Relaxed point defects in KCuU2V2O12 (Pc)

Each is one defect in a periodic cell, named by the atoms that it adds and removes. Nearby atoms may have rearranged, and its site needn't be the most stable one. Unless it was free, the lattice is the bulk crystal's, which may come from another functional.

N in place of one O atom (Cu4K4NO47U8V8, charge -1), loosely relaxed in r2SCAN:
72
Lattice="7.1374 -8.0009 -0.069 -7.1374 -8.0009 0.069 -4.7006 0 -10.0676" pbc="T T T"
O -0.411 -8.764 -10.089
O -8.731 -11.184 -10.024
O -7.57 -8.764 -10.009
O -5.898 -14.471 -9.757
O -5.906 -6.475 -9.727
V -0.307 -7.042 -9.596
V -7.46 -7.032 -9.514
O -1.275 -5.498 -9.056
O -3.165 -9.07 -8.951
O -8.414 -5.486 -8.995
O -10.289 -9.068 -8.872
U -1.629 -9.761 -8.257
U -8.737 -9.75 -8.211
O -0.607 -7.574 -7.862
O -7.79 -7.585 -7.795
O -0.007 -10.376 -7.632
O -7.136 -10.36 -7.547
O -3.327 -14.525 -7.287
O -2.564 -11.655 -7.296
O -3.295 -6.541 -7.273
O -2.539 -3.649 -7.278
U -1.745 -13.773 -6.82
U -1.701 -5.816 -6.811
K 1.876 -8.164 -6.454
K -5.244 -8.176 -6.394
O -0.103 -5.011 -6.251
O -7.255 -5.02 -6.195
N -2.436 -9.413 -6.119
O -2.438 -1.428 -6.122
Cu 0.441 -11.224 -5.729
O -4.785 -2.966 -5.691
Cu -6.672 -11.219 -5.64
V -3.138 -11.084 -5.639
O -4.779 -10.903 -5.648
V -3.154 -3.167 -5.642
O -2.758 -12.836 -5.034
O -1.585 -7.194 -4.97
O -2.795 -4.817 -5.029
O -8.759 -7.246 -4.944
O 0.045 -9.535 -4.762
O -7.118 -9.539 -4.661
V -1.532 -9.005 -4.587
V -1.528 -0.968 -4.515
O -2.416 -10.576 -3.954
O 2.768 -6.913 -3.963
O -2.494 -2.513 -3.99
O -4.36 -6.943 -3.896
U -2.821 -14.224 -3.239
U -2.804 -6.286 -3.218
O 5.278 -8.423 -2.858
O -1.952 -8.409 -2.79
O -1.219 -13.634 -2.556
O -1.22 -5.659 -2.518
O -4.56 -9.498 -2.252
O 2.596 -9.465 -2.309
O -3.788 -12.357 -2.208
O -3.78 -4.356 -2.212
U -2.949 -10.193 -1.788
U 4.177 -10.209 -1.833
K 0.63 -7.865 -1.403
K -6.474 -7.837 -1.327
O -1.351 -10.965 -1.171
O -1.364 -2.996 -1.172
O -3.67 -6.577 -1.052
O 3.487 -6.569 -1.13
O 1.12 -13.056 -0.687
Cu -0.781 -12.766 -0.659
O 1.129 -5.059 -0.663
V -4.387 -4.844 -0.579
Cu -0.769 -4.785 -0.637
V 2.76 -4.844 -0.633
O 3.094 -11.181 -0.047

N in place of one O atom (Cu4K4NO47U8V8, charge +1), loosely relaxed in r2SCAN:
72
Lattice="7.1374 -8.0009 -0.069 -7.1374 -8.0009 0.069 -4.7006 0 -10.0676" pbc="T T T"
O -0.313 -8.735 -10.109
O -7.536 -8.763 -9.996
O -5.875 -6.478 -9.766
O -5.87 -14.395 -9.691
V -0.265 -6.994 -9.586
V -7.424 -7.02 -9.529
O -1.272 -5.485 -9.079
O -8.332 -5.442 -8.97
O -2.937 -9.059 -8.803
O -10.299 -9.001 -8.838
U -1.337 -9.763 -8.345
U -8.774 -9.738 -8.196
O 0.297 -10.438 -7.878
O -0.596 -7.586 -7.869
O -7.758 -7.578 -7.8
O -7.186 -10.385 -7.56
O -3.381 -6.54 -7.381
O -2.627 -3.612 -7.283
O -3.219 -14.425 -7.236
O -2.361 -11.491 -7.211
U -1.818 -5.781 -6.892
U -1.575 -13.803 -6.813
K 1.945 -8.064 -6.486
O -0.249 -5.034 -6.262
K -5.458 -7.76 -6.179
O -7.031 -5.141 -6.248
O -2.419 -1.401 -6.106
O -4.9 -11.707 -5.956
Cu 0.512 -11.298 -5.88
V -3.321 -11.369 -5.734
Cu -6.72 -11.218 -5.688
V -3.174 -3.135 -5.623
O -4.79 -2.846 -5.604
N -3.328 -9.477 -5.259
O -0.396 -9.771 -5.137
O -1.728 -7.25 -5.102
O -2.898 -4.829 -5.055
O -2.539 -12.806 -4.963
O -8.608 -7.249 -4.951
O -7.047 -9.586 -4.709
V -1.687 -8.897 -4.531
V -1.446 -0.984 -4.542
O -3.012 -10.368 -4.125
O 2.906 -6.914 -4.013
O -2.409 -2.542 -4.002
O -4.478 -6.829 -3.771
U -2.713 -14.262 -3.21
U -2.885 -6.197 -3.206
O 5.36 -8.439 -2.881
O -1.844 -8.474 -2.787
O -1.252 -5.634 -2.606
O -1.137 -13.675 -2.479
O 2.675 -9.434 -2.339
O -3.723 -12.332 -2.219
O -3.785 -4.336 -2.198
O -4.58 -9.386 -2.099
U 4.25 -10.199 -1.882
U -3.014 -10.173 -1.678
O -1.391 -10.97 -1.19
K 0.67 -8.005 -1.188
K -6.515 -7.797 -1.239
O -1.32 -3.017 -1.211
O 3.548 -6.566 -1.141
O -3.649 -6.552 -1.034
O 1.159 -5.122 -0.753
V 2.776 -4.863 -0.68
Cu -0.725 -4.813 -0.706
O 1.167 -12.994 -0.586
Cu -0.714 -12.717 -0.632
V -4.343 -4.812 -0.534
O -4.074 -11.183 0.037
O 3.172 -11.133 -0.038

N in place of one O atom (Cu4K4NO47U8V8, atomic moments summing to 1 μB), loosely relaxed in r2SCAN:
72
Lattice="7.1374 -8.0009 -0.069 -7.1374 -8.0009 0.069 -4.7006 0 -10.0676" pbc="T T T"
O -0.416 -8.764 -10.09
O -8.725 -11.185 -10.024
O -7.574 -8.764 -10.011
O -5.899 -14.472 -9.766
O -5.907 -6.479 -9.735
V -0.308 -7.043 -9.599
V -7.461 -7.036 -9.515
O -1.268 -5.496 -9.057
O -8.408 -5.486 -8.994
O -10.291 -9.073 -8.867
O -3.161 -9.071 -8.948
U -1.627 -9.761 -8.262
U -8.742 -9.749 -8.211
O -0.61 -7.573 -7.866
O -7.79 -7.583 -7.796
O -0.008 -10.383 -7.633
O -7.146 -10.363 -7.537
O -3.321 -14.525 -7.296
O -2.562 -11.655 -7.288
O -3.287 -6.54 -7.274
O -2.544 -3.65 -7.27
U -1.744 -13.776 -6.827
U -1.697 -5.817 -6.815
K 1.879 -8.15 -6.456
K -5.246 -8.159 -6.39
O -0.102 -5 -6.252
O -7.256 -4.997 -6.199
N -2.431 -9.414 -6.115
O -2.444 -1.434 -6.116
Cu 0.422 -11.211 -5.738
O -4.792 -2.981 -5.672
Cu -6.671 -11.218 -5.646
V -3.137 -11.092 -5.633
O -4.777 -10.901 -5.63
V -3.159 -3.174 -5.637
O -2.753 -12.836 -5.039
O -8.762 -7.247 -4.952
O -1.582 -7.194 -4.973
O -2.786 -4.814 -5.026
O 0.05 -9.539 -4.779
O -7.122 -9.54 -4.669
V -1.531 -8.998 -4.593
V -1.531 -0.964 -4.519
O -2.399 -10.579 -3.961
O 2.768 -6.911 -3.961
O -2.492 -2.513 -3.993
O -4.36 -6.938 -3.893
U -2.825 -14.225 -3.235
U -2.808 -6.288 -3.212
O 5.276 -8.424 -2.866
O -1.95 -8.413 -2.8
O -1.227 -13.63 -2.55
O -1.228 -5.658 -2.508
O -4.552 -9.501 -2.261
O 2.602 -9.467 -2.312
O -3.788 -12.356 -2.204
O -3.782 -4.356 -2.207
U -2.947 -10.194 -1.791
U 4.18 -10.21 -1.836
K 0.632 -7.873 -1.401
K -6.471 -7.849 -1.328
O -1.35 -10.977 -1.175
O -1.363 -3.007 -1.179
O 3.485 -6.567 -1.125
O -3.673 -6.576 -1.046
O 1.119 -13.047 -0.675
Cu -0.786 -12.768 -0.66
O 1.127 -5.048 -0.648
V -4.387 -4.84 -0.576
Cu -0.779 -4.788 -0.639
V 2.757 -4.838 -0.63
O 3.103 -11.184 -0.044
